Relaxed structures from a DFT study of one Zn atom on free-standing pristine monolayer GaS

They can include metastable forms and reference structures, such as a clean host or a free molecule. Learned potentials proposed many of the starting structures, and made any amorphous part.

A slab (Ga32S32Zn), relaxed in r2SCAN+rVV10:
65
Lattice="14.3082 0 0 -7.1541 12.3913 0 0 0 19" pbc="T T F"
S 1.782 1.03 5.674
S 5.36 1.029 5.67
S 8.936 1.029 5.67
S 12.514 1.03 5.674
S -0.006 4.128 5.672
S 3.57 4.129 5.67
S 7.148 4.128 5.671
S 10.726 4.129 5.67
S -1.795 7.226 5.674
S 1.782 7.226 5.674
S 5.358 7.225 5.67
S 8.938 7.225 5.67
S -3.583 10.323 5.672
S -0.006 10.323 5.674
S 3.571 10.323 5.673
S 7.148 10.324 5.674
Ga -0.006 2.063 6.747
Ga 3.572 2.063 6.742
Ga 7.148 2.062 6.744
Ga 10.723 2.063 6.742
Ga -1.795 5.16 6.746
Ga 1.782 5.16 6.746
Ga 5.359 5.161 6.744
Ga 8.937 5.161 6.744
Ga -3.584 8.258 6.746
Ga -0.006 8.258 6.747
Ga 3.571 8.258 6.746
Ga 7.148 8.256 6.742
Ga -5.371 11.356 6.747
Ga -1.795 11.356 6.746
Ga 1.783 11.356 6.746
Ga 5.359 11.356 6.747
Ga -0.006 2.064 9.187
Ga 3.574 2.064 9.18
Ga 7.148 2.062 9.183
Ga 10.722 2.064 9.18
Ga -1.795 5.16 9.185
Ga 1.782 5.16 9.185
Ga 5.359 5.161 9.183
Ga 8.937 5.16 9.183
Ga -3.584 8.259 9.185
Ga -0.006 8.258 9.186
Ga 3.571 8.259 9.185
Ga 7.148 8.255 9.18
Ga -5.371 11.356 9.187
Ga -1.795 11.356 9.185
Ga 1.783 11.356 9.185
Ga 5.358 11.355 9.186
S 1.786 1.032 10.256
S 5.359 1.031 10.257
S 8.936 1.031 10.257
S 12.51 1.032 10.256
S -0.006 4.128 10.261
S 3.572 4.127 10.256
S 7.148 4.128 10.255
S 10.724 4.127 10.257
S -1.795 7.225 10.258
S 1.783 7.225 10.258
S 5.36 7.225 10.257
S 8.936 7.225 10.257
S -3.583 10.323 10.261
S -0.006 10.324 10.258
S 3.571 10.323 10.261
S 7.148 10.319 10.256
Zn 14.306 -0.001 13.33

A slab (Ga32S32Zn), relaxed in r2SCAN+rVV10:
65
Lattice="14.3082 0 0 -7.1541 12.3913 0 0 0 19" pbc="T T F"
S 1.787 1.033 5.654
S 5.365 1.032 5.652
S 8.941 1.032 5.651
S 12.519 1.033 5.653
S -0.001 4.13 5.653
S 3.576 4.131 5.65
S 7.153 4.131 5.653
S 10.729 4.131 5.65
S -1.79 7.229 5.651
S 1.787 7.229 5.651
S 5.364 7.228 5.653
S 8.941 7.228 5.653
S -3.578 10.326 5.652
S -0.001 10.326 5.653
S 3.575 10.326 5.651
S 7.153 10.326 5.65
Ga -0.001 2.066 6.728
Ga 3.576 2.066 6.724
Ga 7.153 2.065 6.726
Ga 10.729 2.066 6.724
Ga -1.791 5.164 6.724
Ga 1.788 5.164 6.724
Ga 5.364 5.163 6.726
Ga 8.942 5.163 6.726
Ga -3.578 8.261 6.725
Ga -0.001 8.261 6.725
Ga 3.575 8.261 6.725
Ga 7.153 8.262 6.726
Ga -5.367 11.358 6.724
Ga -1.79 11.359 6.726
Ga 1.787 11.359 6.725
Ga 5.364 11.358 6.724
Ga -0.001 2.066 9.168
Ga 3.577 2.066 9.163
Ga 7.153 2.065 9.164
Ga 10.728 2.066 9.162
Ga -1.792 5.165 9.162
Ga 1.789 5.165 9.162
Ga 5.364 5.163 9.165
Ga 8.942 5.163 9.165
Ga -3.578 8.261 9.164
Ga -0.001 8.261 9.164
Ga 3.575 8.261 9.164
Ga 7.153 8.262 9.165
Ga -5.367 11.357 9.163
Ga -1.79 11.359 9.164
Ga 1.787 11.359 9.164
Ga 5.364 11.357 9.162
S 1.789 1.032 10.237
S 5.364 1.033 10.238
S 8.941 1.033 10.238
S 12.516 1.032 10.236
S -0.002 4.133 10.236
S 3.575 4.13 10.239
S 7.153 4.13 10.238
S 10.731 4.13 10.239
S -1.79 7.228 10.238
S 1.787 7.228 10.238
S 5.364 7.229 10.238
S 8.941 7.229 10.238
S -3.579 10.326 10.238
S -0.001 10.326 10.237
S 3.576 10.326 10.238
S 7.153 10.327 10.239
Zn -0.009 2.072 13.35

A slab (Ga32S32Zn), relaxed in r2SCAN+rVV10:
65
Lattice="14.3082 0 0 -7.1541 12.3913 0 0 0 19" pbc="T T F"
S 1.76 1.049 5.672
S 5.336 1.049 5.672
S 8.914 1.048 5.668
S 12.49 1.048 5.668
S -0.028 4.148 5.668
S 3.548 4.147 5.671
S 7.124 4.148 5.668
S 10.702 4.147 5.669
S -1.816 7.244 5.668
S 1.76 7.245 5.672
S 5.336 7.245 5.672
S 8.912 7.244 5.668
S -3.606 10.343 5.672
S -0.029 10.342 5.671
S 3.548 10.342 5.672
S 7.125 10.342 5.671
Ga -0.031 2.083 6.741
Ga 3.548 2.082 6.746
Ga 7.127 2.083 6.741
Ga 10.702 2.081 6.742
Ga -1.817 5.18 6.742
Ga 1.76 5.179 6.745
Ga 5.336 5.179 6.745
Ga 8.913 5.18 6.742
Ga -3.606 8.275 6.741
Ga -0.029 8.277 6.745
Ga 3.548 8.277 6.746
Ga 7.125 8.277 6.745
Ga -5.395 11.375 6.746
Ga -1.817 11.375 6.746
Ga 1.759 11.375 6.745
Ga 5.337 11.375 6.745
Ga -0.032 2.083 9.178
Ga 3.548 2.083 9.185
Ga 7.128 2.083 9.178
Ga 10.702 2.081 9.181
Ga -1.817 5.179 9.181
Ga 1.759 5.179 9.184
Ga 5.336 5.179 9.184
Ga 8.913 5.179 9.181
Ga -3.606 8.274 9.178
Ga -0.03 8.277 9.184
Ga 3.548 8.277 9.184
Ga 7.125 8.277 9.184
Ga -5.396 11.374 9.185
Ga -1.817 11.374 9.185
Ga 1.759 11.375 9.184
Ga 5.337 11.375 9.184
S 8.914 1.05 10.255
S 12.49 1.05 10.255
S 1.756 1.051 10.255
S 5.34 1.051 10.255
S -0.03 4.146 10.255
S 3.548 4.147 10.259
S 7.126 4.146 10.255
S 10.702 4.147 10.254
S -1.818 7.244 10.255
S 1.759 7.244 10.257
S 5.337 7.244 10.257
S 8.914 7.244 10.255
S -3.606 10.338 10.255
S -0.029 10.342 10.259
S 3.548 10.343 10.257
S 7.125 10.342 10.259
Zn 3.55 0.014 13.332

A slab (Ga32S32Zn), relaxed in r2SCAN+rVV10:
65
Lattice="14.3082 0 0 -7.1541 12.3913 0 0 0 19" pbc="T T F"
S 10.757 4.162 7.099
S -0.014 10.287 7.1
S 7.285 10.25 7.067
S 1.815 1.001 7.176
S 5.374 1.014 7.168
S 8.935 1.038 7.196
S 12.55 1.021 7.194
S 0.021 4.125 7.162
S 3.598 4.118 7.173
S 7.174 4.131 7.168
S -1.758 7.21 7.182
S 1.803 7.211 7.161
S 5.406 7.221 7.176
S 8.982 7.203 7.178
S -3.536 10.304 7.178
S 3.6 10.305 7.194
Ga 3.593 2.05 8.246
Ga 0.034 2.062 8.235
Ga 7.14 2.073 8.244
Ga 10.732 2.121 8.227
Ga -1.776 5.141 8.239
Ga 8.983 5.138 8.238
Ga 1.806 5.153 8.242
Ga 5.386 5.157 8.246
Ga 3.596 8.232 8.234
Ga 0.026 8.26 8.239
Ga 5.56 11.246 8.193
Ga -1.747 11.336 8.238
Ga 1.74 11.332 8.228
Ga -3.543 8.241 8.251
Ga 7.206 8.239 8.253
Ga -5.321 11.325 8.252
Ga 3.863 12.223 9.736
Ga 0.013 2.061 10.664
Ga 3.579 2.051 10.683
Ga 7.123 2.082 10.676
Ga 10.7 2.243 10.712
Ga -1.771 5.151 10.689
Ga 1.803 5.154 10.68
Ga 5.378 5.168 10.683
Ga 8.972 5.152 10.685
Ga -3.544 8.241 10.688
Ga 0.018 8.249 10.69
Ga 7.216 8.245 10.705
Ga 3.587 8.25 10.663
Ga -5.321 11.312 10.704
Ga -1.767 11.338 10.685
Ga 1.612 11.296 10.713
Zn 5.73 11.149 10.806
S 1.791 1.009 11.746
S 8.918 1.047 11.719
S 12.505 1.038 11.67
S 5.387 7.238 11.745
S 3.563 10.337 11.666
S 5.364 1.017 11.757
S 0.02 4.119 11.755
S 3.592 4.121 11.752
S 7.166 4.139 11.757
S -1.757 7.208 11.756
S 1.809 7.215 11.755
S 8.987 7.189 11.759
S -3.523 10.305 11.76
S 10.749 4.218 11.866
S 7.379 10.196 11.933
S -0.071 10.264 11.868

A slab (Ga32S32Zn), relaxed in r2SCAN+rVV10:
65
Lattice="14.3082 0 0 -7.1541 12.3913 0 0 0 19" pbc="T T F"
S 8.883 1.066 6.737
S 12.496 1.126 6.651
S 10.704 4.192 6.735
S -0.067 10.318 6.735
S 3.484 10.299 6.651
S 5.305 1.056 6.789
S 0.005 4.126 6.823
S 7.103 4.17 6.789
S -1.801 7.235 6.808
S 1.794 7.225 6.823
S 3.568 4.135 6.862
S 1.766 0.953 6.974
S 5.422 7.287 6.975
S 8.894 7.295 6.953
S -3.66 10.334 6.953
S 7.104 10.354 6.984
Ga 5.181 11.465 7.702
Ga 7.102 2.095 7.843
Ga 10.697 2.108 7.767
Ga 1.734 11.366 7.767
Ga -0.055 2.057 7.888
Ga 3.557 2.069 7.948
Ga -1.806 5.163 7.864
Ga 1.777 5.169 7.915
Ga 5.352 5.178 7.948
Ga 8.912 5.157 7.86
Ga -0.009 8.275 7.864
Ga 3.556 8.312 7.888
Ga -1.799 11.387 7.86
Ga -3.555 8.247 7.959
Ga 7.16 8.341 8.141
Ga -5.433 11.312 8.141
Ga 5.023 11.556 10.068
Ga 10.666 2.129 10.205
Ga 1.7 11.383 10.205
Ga -0.056 2.027 10.325
Ga 7.091 2.101 10.284
Ga -1.78 5.13 10.308
Ga 8.961 5.076 10.277
Ga 1.791 5.161 10.347
Ga 0.032 8.269 10.307
Ga 3.582 8.327 10.325
Ga -1.704 11.385 10.277
Ga 3.551 2.055 10.387
Ga 5.361 5.189 10.387
Ga -3.469 8.198 10.386
Ga 7.343 8.237 10.624
Ga -5.251 11.206 10.624
S 8.898 1.058 11.278
S 12.373 1.133 11.342
S 3.417 10.402 11.342
S 5.363 1.032 11.41
S 0.002 4.097 11.388
S 3.567 4.136 11.447
S 7.153 4.132 11.41
S 10.73 4.107 11.371
S 9.114 7.025 11.444
S -1.688 7.169 11.421
S 1.818 7.243 11.388
S -3.316 10.278 11.444
S 0.019 10.337 11.371
S 1.736 1.005 11.46
S 5.363 7.286 11.46
Zn 6.42 10.749 11.618
S 8.13 9.762 12.35

A slab (Ga32S32Zn), relaxed in r2SCAN+rVV10:
65
Lattice="14.3082 0 0 -7.1541 12.3913 0 0 0 19" pbc="T T F"
S 1.777 1.097 6.329
S 12.527 1.096 6.33
S 5.361 1.043 6.407
S 8.943 1.043 6.409
S 7.152 4.141 6.408
S -0.002 4.193 6.43
S 3.583 4.177 6.408
S 10.721 4.176 6.408
S -1.81 7.264 6.435
S 1.808 7.264 6.436
S -3.576 10.323 6.401
S -0.001 10.343 6.428
S 3.574 10.323 6.405
S 7.151 10.265 6.546
S 5.461 7.295 6.691
S 8.844 7.295 6.69
Ga -0.002 2.107 7.448
Ga 3.567 2.094 7.448
Ga 10.737 2.094 7.449
Ga -5.354 11.426 7.388
Ga 5.35 11.427 7.393
Ga 7.152 2.078 7.482
Ga 5.38 5.139 7.537
Ga 8.925 5.139 7.536
Ga -1.808 5.203 7.506
Ga 1.804 5.204 7.506
Ga -0.002 8.278 7.503
Ga -1.802 11.369 7.487
Ga 1.798 11.369 7.489
Ga -3.573 8.292 7.561
Ga 3.57 8.291 7.564
Ga 7.153 8.36 7.984
Ga -5.375 11.526 9.794
Ga 5.373 11.526 9.798
Ga 7.152 2.05 9.924
Ga -0.003 2.132 9.896
Ga 3.575 2.086 9.891
Ga 10.73 2.086 9.893
Ga -1.809 5.203 9.947
Ga 1.805 5.203 9.947
Ga -0.002 8.272 9.942
Ga -1.827 11.355 9.927
Ga 1.823 11.355 9.929
Ga 5.349 5.06 9.954
Ga 8.956 5.059 9.952
Ga -3.586 8.274 9.987
Ga 3.583 8.274 9.99
Ga 7.153 8.169 10.585
S 5.343 1.032 10.979
S 8.961 1.032 10.98
S 1.78 1.109 10.993
S 12.523 1.11 10.996
S 3.541 4.088 11.027
S 10.763 4.088 11.027
S -0.002 4.176 10.987
S -1.777 7.261 11.041
S 1.773 7.261 11.043
S -0.003 10.348 10.993
S -3.687 10.385 10.988
S 3.683 10.385 10.991
S 7.152 4.075 11.05
S 5.209 7.037 11.097
S 9.097 7.035 11.093
Zn 7.153 10.805 11.326
S 7.161 9.209 12.671

A slab (Ga32S32Zn), relaxed in r2SCAN+rVV10:
65
Lattice="14.3082 0 0 -7.1541 12.3913 0 0 0 19" pbc="T T F"
S 12.51 1.217 6.759
S 3.413 10.242 6.758
S 5.337 1.033 7.029
S 8.92 1.046 6.986
S 0.009 4.148 7.04
S 7.139 4.154 7.03
S 10.698 4.217 6.973
S 1.778 7.211 7.04
S -0.091 10.311 6.974
S 3.582 4.128 7.056
S -1.824 7.249 7.053
S 7.046 10.388 7.077
S 1.785 0.977 7.164
S 5.412 7.259 7.165
S 8.887 7.303 7.187
S -3.67 10.336 7.188
Ga 5.035 11.549 7.778
Ga 10.738 2.118 7.994
Ga 1.748 11.327 7.993
Ga -0.057 2.063 8.069
Ga 7.139 2.074 8.078
Ga -1.805 5.172 8.094
Ga 1.792 5.161 8.128
Ga 8.924 5.169 8.125
Ga -0.016 8.27 8.094
Ga 3.55 8.311 8.069
Ga -1.804 11.371 8.124
Ga 3.589 2.072 8.153
Ga 5.365 5.15 8.154
Ga -3.574 8.259 8.211
Ga 7.121 8.353 8.291
Ga -5.463 11.341 8.291
Zn 6.922 10.46 9.973
Ga 4.929 11.608 10.168
Ga 10.754 2.077 10.436
Ga 1.792 11.333 10.436
Ga -0.033 2.006 10.51
Ga 7.151 2.066 10.515
Ga -1.763 5.131 10.535
Ga 0.041 8.254 10.535
Ga 3.612 8.317 10.511
Ga 3.608 2.06 10.587
Ga 1.818 5.145 10.558
Ga 5.385 5.137 10.587
Ga 8.99 5.082 10.551
Ga -3.491 8.21 10.642
Ga -1.694 11.357 10.551
Ga 7.298 8.179 10.918
Ga -5.225 11.272 10.92
S 8.966 1.019 11.492
S 5.401 1.024 11.64
S 12.471 1.014 11.555
S 0.023 4.082 11.587
S 7.179 4.103 11.64
S 10.773 4.079 11.608
S 1.841 7.232 11.588
S 0.067 10.316 11.607
S 3.569 10.376 11.557
S 1.791 1.051 11.654
S 3.594 4.12 11.664
S 9.095 7.061 11.731
S -1.692 7.173 11.652
S 5.35 7.215 11.656
S -3.357 10.277 11.731
S 7.62 10.055 12.242

A slab (Ga32S32Zn), relaxed in r2SCAN+rVV10:
65
Lattice="14.3082 0 0 -7.1541 12.3913 0 0 0 19" pbc="T T F"
S 1.391 0.879 6.69
S 6.791 10.021 7.052
Zn -5.588 11.065 7.194
S 12.357 0.976 7.321
S -3.489 10.254 7.284
S 8.885 0.997 7.416
S 0 4.104 7.432
S 10.69 4.095 7.372
S 1.748 7.137 7.434
S 5.275 7.078 7.429
S -1.804 7.173 7.369
S 8.915 7.174 7.359
S 3.441 10.247 7.373
S -0.057 10.303 7.444
S 5.369 1.074 7.521
S 3.559 4.001 7.528
S 7.112 4.083 7.525
Ga -0.066 1.933 8.185
Ga 5.293 11.259 8.326
Ga -3.604 8.232 8.407
Ga 7.079 8.169 8.39
Ga 10.651 2.04 8.466
Ga -1.836 5.124 8.451
Ga 8.932 5.136 8.491
Ga -0.037 8.212 8.472
Ga 3.526 8.195 8.48
Ga 1.734 11.329 8.499
Ga -1.832 11.381 8.511
Ga 7.173 2.02 8.598
Ga 1.806 5.093 8.56
Ga 5.306 5.092 8.601
Ga 2.143 0.583 8.901
Ga 3.894 2.198 8.921
Ga 0.167 2.002 10.774
Ga -3.583 8.254 10.845
Ga 7.172 8.271 10.826
Ga 5.382 11.321 10.762
Ga -5.339 11.487 10.844
Ga 10.749 2.064 10.89
Ga -1.809 5.15 10.877
Ga 8.957 5.15 10.928
Ga -0.007 8.242 10.904
Ga 3.578 8.252 10.918
Ga 1.799 11.356 10.932
Ga 7.205 2.023 11.042
Ga 1.852 5.161 11
Ga 5.361 5.187 11.04
Ga -1.781 11.386 10.961
Ga 3.84 2.242 11.314
S 12.623 1.01 11.789
S 7.197 10.367 11.839
S -0.001 4.058 11.862
S 8.942 7.246 11.939
S -3.621 10.336 11.902
S 3.624 10.335 11.942
S 7.187 4.133 12.047
S 10.751 4.112 11.997
S -1.81 7.215 11.957
S 1.776 7.248 12.014
S 5.411 7.306 11.999
S 0.005 10.298 11.986
S 9.041 1.004 12.054
S 1.884 1.133 12.09
S 5.523 0.947 12.254
S 3.606 4.322 12.31

A slab (Ga32S32Zn), relaxed in r2SCAN+rVV10:
65
Lattice="14.3082 0 0 -7.1541 12.3913 0 0 0 19" pbc="T T F"
S -0.001 4.214 7.112
S -3.505 10.284 7.111
S 3.504 10.286 7.112
S 1.812 1.047 7.224
S 5.371 1.026 7.207
S 8.933 1.026 7.207
S 12.493 1.049 7.22
S 3.573 4.141 7.208
S 7.152 4.131 7.207
S 10.732 4.141 7.208
S -1.788 7.23 7.21
S 1.785 7.23 7.211
S 5.354 7.226 7.208
S 8.951 7.226 7.208
S -0.001 10.324 7.211
S 7.153 10.298 7.221
Ga -0.003 2.189 8.24
Ga -5.259 11.296 8.239
Ga 5.258 11.299 8.24
Ga 3.598 2.079 8.282
Ga 7.152 2.064 8.28
Ga 10.707 2.079 8.281
Ga -1.778 5.169 8.275
Ga 1.776 5.168 8.275
Ga 5.363 5.164 8.281
Ga 8.942 5.164 8.28
Ga 7.153 8.236 8.281
Ga -3.568 8.268 8.275
Ga -0.001 8.261 8.282
Ga 3.566 8.27 8.275
Ga -1.791 11.347 8.275
Ga 1.789 11.347 8.275
Zn 0.001 0 9.502
Ga 3.598 2.078 10.716
Ga 7.152 2.064 10.717
Ga 10.707 2.078 10.715
Ga -1.779 5.169 10.724
Ga 1.775 5.168 10.724
Ga 5.362 5.164 10.718
Ga 8.942 5.164 10.717
Ga 7.152 8.236 10.715
Ga -3.569 8.268 10.724
Ga -0.002 8.261 10.719
Ga 3.565 8.268 10.724
Ga -1.792 11.346 10.724
Ga 1.788 11.346 10.724
Ga -0.002 2.192 10.756
Ga -5.257 11.295 10.757
Ga 5.253 11.295 10.756
S 1.811 1.047 11.773
S 5.372 1.026 11.79
S 8.933 1.026 11.79
S 12.493 1.046 11.773
S 3.573 4.14 11.791
S 7.152 4.13 11.791
S 10.731 4.14 11.79
S -1.789 7.229 11.79
S 1.785 7.229 11.79
S 5.355 7.226 11.79
S 8.95 7.225 11.79
S -0.002 10.324 11.79
S 7.152 10.299 11.773
S -0.002 4.215 11.889
S -3.506 10.284 11.888
S 3.501 10.284 11.888

A slab (Ga32S32Zn), relaxed in r2SCAN+rVV10:
65
Lattice="14.3082 0 0 -7.1541 12.3913 0 0 0 19" pbc="T T F"
Zn 5.388 11.372 5.649
S 1.794 1.036 8.763
S 5.372 1.037 8.764
S 8.95 1.036 8.763
S 12.526 1.039 8.766
S 0.007 4.134 8.764
S 3.583 4.135 8.764
S 7.161 4.135 8.764
S 10.738 4.134 8.764
S -1.782 7.232 8.764
S 1.795 7.232 8.764
S 5.372 7.233 8.763
S 8.949 7.232 8.764
S -3.571 10.33 8.764
S 0.007 10.33 8.764
S 3.582 10.329 8.765
S 7.163 10.329 8.766
Ga 0.008 2.071 9.839
Ga 3.583 2.069 9.836
Ga 7.161 2.069 9.836
Ga 10.736 2.071 9.839
Ga -1.782 5.167 9.837
Ga 1.795 5.167 9.837
Ga 5.372 5.168 9.836
Ga 8.949 5.167 9.837
Ga -3.571 8.265 9.838
Ga 0.007 8.265 9.837
Ga 3.584 8.263 9.839
Ga 7.161 8.263 9.839
Ga -5.357 11.364 9.839
Ga -1.782 11.363 9.837
Ga 1.794 11.364 9.839
Ga 5.372 11.363 9.835
Ga 0.008 2.07 12.277
Ga 3.583 2.069 12.275
Ga 7.161 2.069 12.275
Ga 10.737 2.07 12.278
Ga -1.782 5.167 12.276
Ga 1.795 5.167 12.276
Ga 5.372 5.168 12.275
Ga 8.95 5.167 12.276
Ga -3.571 8.265 12.276
Ga 0.007 8.265 12.276
Ga 3.584 8.264 12.277
Ga 7.161 8.264 12.278
Ga -5.358 11.364 12.277
Ga -1.782 11.363 12.276
Ga 1.795 11.364 12.277
Ga 5.372 11.363 12.274
S 5.372 1.037 13.348
S 12.526 1.037 13.348
S 3.584 4.135 13.348
S 7.161 4.135 13.348
S -1.782 7.232 13.349
S 1.795 7.232 13.35
S 0.006 10.33 13.35
S 3.584 10.33 13.348
S 7.161 10.33 13.348
S 1.796 1.037 13.351
S 8.949 1.037 13.351
S 0.007 4.135 13.35
S 10.738 4.135 13.35
S 5.372 7.232 13.351
S 8.95 7.232 13.35
S -3.57 10.33 13.35

A slab (Ga32S32Zn), relaxed in r2SCAN+rVV10:
65
Lattice="14.3082 0 0 -7.1541 12.3913 0 0 0 19" pbc="T T F"
S 8.794 0.956 6.746
S 10.711 4.329 6.69
S 5.275 1.012 6.945
S 12.432 1.138 6.913
S 3.565 4.12 7.002
S 7.129 4.141 6.952
S 1.818 7.223 7.042
S -1.768 7.255 6.985
S 8.906 7.314 7
S 0.004 10.306 7.013
S 0.009 4.065 7.137
S 5.375 7.254 7.061
S -3.616 10.343 7.058
S 3.63 10.344 7.102
S 1.694 1.017 7.209
S 7.12 10.375 7.161
Ga 10.476 2.25 7.687
Ga 7.111 2.032 7.957
Ga -1.844 5.169 8
Ga 8.956 5.195 7.96
Ga 1.788 11.395 8.038
Ga 3.567 2.072 8.108
Ga 1.816 5.158 8.122
Ga 5.36 5.158 8.071
Ga -3.57 8.26 8.082
Ga 0.015 8.25 8.095
Ga -1.791 11.364 8.067
Ga -0.159 2.009 8.226
Ga 3.59 8.26 8.154
Ga 7.146 8.279 8.174
Ga -5.373 11.329 8.237
Ga 5.349 11.495 8.16
Ga 12.164 0.584 10.107
Ga 10.42 2.205 10.08
Ga 7.141 2.028 10.402
Ga -1.798 5.1 10.441
Ga 9.011 5.098 10.398
Ga 3.663 2.049 10.533
Ga 1.844 5.132 10.548
Ga 5.384 5.145 10.508
Ga -3.518 8.203 10.519
Ga 0.045 8.22 10.527
Ga -1.726 11.337 10.5
Ga 1.838 11.39 10.488
Ga 3.612 8.238 10.591
Ga 7.238 8.176 10.61
Ga -5.284 11.268 10.673
Ga 0.072 1.939 10.809
S 8.943 1.082 11.479
S 10.758 4.008 11.472
S 7.203 4.091 11.475
S 5.429 1.005 11.583
S 0.009 4.11 11.566
S 3.627 4.103 11.626
S -1.74 7.145 11.566
S 9.042 7.085 11.57
S 1.812 7.18 11.63
S 5.401 7.183 11.64
S -3.432 10.254 11.625
S 0.064 10.311 11.555
S 1.958 0.985 11.677
S 3.5 10.264 11.709
Zn 5.601 11.071 11.805
S 7.53 10.027 11.948
S 12.927 0.885 12.31

A slab (Ga32S32Zn), relaxed in r2SCAN+rVV10:
65
Lattice="14.3082 0 0 -7.1541 12.3913 0 0 0 19" pbc="T T F"
S 10.77 4.209 7.133
S 7.402 10.186 7.069
S -0.049 10.255 7.132
S 5.384 1.008 7.243
S 0.041 4.109 7.247
S 3.613 4.112 7.247
S 7.187 4.131 7.243
S -1.736 7.199 7.245
S 1.83 7.207 7.247
S 9.009 7.18 7.24
S -3.501 10.296 7.24
S 1.812 0.999 7.254
S 8.937 1.038 7.284
S 12.524 1.027 7.333
S 5.407 7.229 7.254
S 3.584 10.33 7.335
Zn 5.751 11.139 8.195
Ga 0.033 2.05 8.337
Ga 3.599 2.042 8.317
Ga 7.142 2.074 8.325
Ga 10.72 2.236 8.29
Ga -1.75 5.141 8.312
Ga 1.824 5.145 8.32
Ga 8.993 5.143 8.316
Ga 5.398 5.159 8.317
Ga -3.522 8.232 8.313
Ga 0.039 8.241 8.311
Ga 3.609 8.243 8.338
Ga 7.237 8.234 8.296
Ga -5.298 11.304 8.296
Ga -1.745 11.328 8.315
Ga 1.633 11.286 8.289
Ga 3.884 12.213 9.266
Ga -3.522 8.232 10.749
Ga 7.227 8.227 10.748
Ga -5.298 11.316 10.748
Ga 3.613 2.041 10.755
Ga 0.055 2.052 10.766
Ga 7.159 2.065 10.757
Ga 10.752 2.11 10.773
Ga -1.757 5.131 10.762
Ga 1.827 5.143 10.758
Ga 5.406 5.148 10.755
Ga 9.005 5.128 10.763
Ga 3.618 8.224 10.766
Ga 0.046 8.252 10.761
Ga 5.582 11.237 10.808
Ga -1.726 11.326 10.763
Ga 1.763 11.324 10.771
S 1.836 0.993 11.826
S 5.394 1.005 11.833
S 8.953 1.029 11.804
S 12.571 1.012 11.808
S 0.042 4.116 11.838
S 3.619 4.109 11.828
S 7.194 4.123 11.833
S -1.737 7.201 11.819
S 1.825 7.203 11.838
S 5.426 7.211 11.826
S 9.004 7.193 11.823
S -3.514 10.295 11.824
S 3.623 10.296 11.807
S 10.778 4.151 11.902
S 7.308 10.24 11.931
S 0.008 10.279 11.9

A slab (Ga32S32Zn), relaxed in r2SCAN+rVV10:
65
Lattice="14.3082 0 0 -7.1541 12.3913 0 0 0 19" pbc="T T F"
S 8.135 9.763 6.65
Zn 6.429 10.755 7.389
S 1.747 1.006 7.538
S 5.373 7.287 7.539
S 5.372 1.032 7.588
S 0.011 4.097 7.61
S 3.577 4.136 7.55
S 7.162 4.132 7.587
S 10.74 4.107 7.626
S 9.124 7.026 7.551
S -1.678 7.17 7.576
S 1.827 7.243 7.609
S -3.308 10.279 7.553
S 0.028 10.337 7.626
S 8.908 1.058 7.72
S 12.385 1.129 7.658
S 3.427 10.403 7.657
Ga 7.353 8.238 8.375
Ga -5.242 11.208 8.376
Ga 3.561 2.056 8.612
Ga 1.801 5.162 8.649
Ga 5.371 5.19 8.61
Ga -3.46 8.197 8.611
Ga -0.045 2.027 8.672
Ga 7.101 2.101 8.713
Ga -1.771 5.13 8.689
Ga 8.97 5.077 8.717
Ga 0.042 8.269 8.691
Ga 3.592 8.327 8.672
Ga -1.696 11.385 8.72
Ga 10.676 2.128 8.793
Ga 1.708 11.383 8.794
Ga 5.029 11.554 8.94
Ga 7.171 8.341 10.859
Ga -5.425 11.313 10.859
Ga 5.361 5.178 11.05
Ga -3.545 8.248 11.038
Ga -0.045 2.056 11.109
Ga 3.568 2.069 11.051
Ga -1.797 5.163 11.133
Ga 1.786 5.169 11.082
Ga 8.922 5.157 11.135
Ga 0.001 8.275 11.134
Ga 3.566 8.312 11.11
Ga -1.791 11.387 11.138
Ga 7.112 2.096 11.154
Ga 10.707 2.108 11.231
Ga 1.743 11.365 11.232
Ga 5.191 11.464 11.305
S 1.776 0.954 12.024
S 5.432 7.287 12.024
S 8.904 7.294 12.045
S -3.65 10.334 12.045
S 7.115 10.354 12.017
S 3.578 4.136 12.136
S 5.316 1.056 12.209
S 0.014 4.127 12.174
S 7.113 4.17 12.208
S -1.791 7.235 12.19
S 1.804 7.225 12.174
S 8.893 1.066 12.261
S 12.506 1.127 12.35
S 10.713 4.192 12.262
S -0.059 10.318 12.263
S 3.492 10.298 12.35

A slab (Ga32S32Zn), relaxed in r2SCAN+rVV10:
65
Lattice="14.3082 0 0 -7.1541 12.3913 0 0 0 19" pbc="T T F"
S 3.547 4.213 7.134
S 6.918 10.192 7.068
S 0.06 10.261 7.131
S 8.933 1.014 7.243
S -0.034 4.117 7.244
S 7.13 4.136 7.243
S 10.703 4.118 7.247
S -1.821 7.214 7.246
S 1.746 7.205 7.244
S 5.31 7.186 7.241
S 3.511 10.301 7.239
S 1.789 1.036 7.325
S 5.379 1.042 7.28
S 12.505 1.005 7.253
S 8.91 7.235 7.253
S -3.575 10.337 7.337
Zn -5.743 11.154 8.193
Ga 10.718 2.048 8.316
Ga -0.026 2.058 8.334
Ga 7.173 2.08 8.323
Ga 3.593 2.235 8.285
Ga 1.759 5.147 8.31
Ga 5.324 5.147 8.315
Ga -1.816 5.152 8.319
Ga 8.918 5.166 8.316
Ga -3.6 8.249 8.337
Ga -0.029 8.246 8.311
Ga 3.533 8.237 8.312
Ga 7.081 8.241 8.295
Ga -1.62 11.293 8.289
Ga 1.755 11.334 8.315
Ga 5.309 11.309 8.295
Ga -3.87 12.214 9.27
Ga 3.533 8.237 10.748
Ga 7.092 8.234 10.748
Ga 5.308 11.321 10.748
Ga 10.705 2.047 10.753
Ga -0.046 2.059 10.763
Ga 3.567 2.114 10.77
Ga 7.158 2.07 10.755
Ga -1.817 5.149 10.757
Ga 1.766 5.136 10.759
Ga 5.314 5.133 10.761
Ga 8.912 5.154 10.753
Ga -3.607 8.229 10.766
Ga -0.035 8.257 10.761
Ga -5.575 11.245 10.807
Ga -1.747 11.328 10.774
Ga 1.737 11.331 10.763
S 1.747 1.019 11.806
S 5.364 1.034 11.804
S 8.924 1.011 11.831
S 12.483 0.998 11.824
S -0.033 4.122 11.836
S 7.124 4.128 11.831
S 10.699 4.115 11.827
S -1.814 7.208 11.838
S 1.748 7.206 11.817
S 5.316 7.198 11.822
S 8.892 7.217 11.825
S -3.612 10.302 11.803
S 3.525 10.3 11.823
S 3.54 4.156 11.899
S 7.011 10.246 11.932
S 0.006 10.283 11.902
